Relaxed surfaces of GeSSe (P21/c)

Miller indices refer to the conventional cell with roughly a = 7.0 Å, b = 16.4 Å, c = 12.2 Å, beta = 90.8°. A slab's termination, or an adsorbate's site, needn't be the most stable one. Unless it was free, the lattice is the bulk crystal's, which may come from another functional.

A (001) slab (16 Ge, 16 S and 16 Se atoms), relaxed in r2SCAN:
48
Lattice="7.1283 0 0 0 16.5376 0 0 0 23.7525" pbc="T T F"
Se 0.774 5.224 6.913
Se 4.33 5.409 6.916
Se 5.61 1.775 7.08
Se 2.037 8.789 7.123
S 1.21 12.418 7.438
S 4.795 14.684 7.408
S 4.588 11.208 8.224
S 1.034 15.903 8.236
Ge 5.979 16.344 8.336
Ge 2.56 4.996 8.437
Ge 6.125 5.615 8.426
Ge 2.405 10.765 8.364
Ge 4.679 13.25 9.099
Ge 1.097 13.862 9.122
Ge 4.819 2.493 9.194
S 2.635 2.942 9.295
S 6.21 7.639 9.349
Ge 1.27 8.082 9.251
S 5.998 4.169 10.105
S 2.438 6.394 10.155
Se 5.187 0.528 10.456
Se 1.653 10.049 10.5
Se 6.446 13.489 10.638
Se 2.9 13.622 10.621
Se 4.228 2.916 13.131
Se 0.682 3.048 13.114
Se 5.475 6.489 13.253
Se 1.941 16.01 13.296
S 4.69 10.143 13.597
S 1.13 12.369 13.648
S 0.918 8.898 14.403
Ge 5.859 8.456 14.502
S 4.493 13.596 14.457
Ge 6.031 2.676 14.631
Ge 2.309 14.044 14.558
Ge 2.449 3.287 14.654
Ge 1.003 10.923 15.327
Ge 4.568 11.542 15.316
Ge 1.149 0.194 15.417
Ge 4.723 5.773 15.388
S 6.094 0.635 15.516
S 2.541 5.33 15.529
S 2.333 1.854 16.345
S 5.919 4.119 16.315
Se 5.092 7.749 16.63
Se 1.518 14.763 16.672
Se 2.799 11.128 16.836
Se 6.354 11.313 16.839
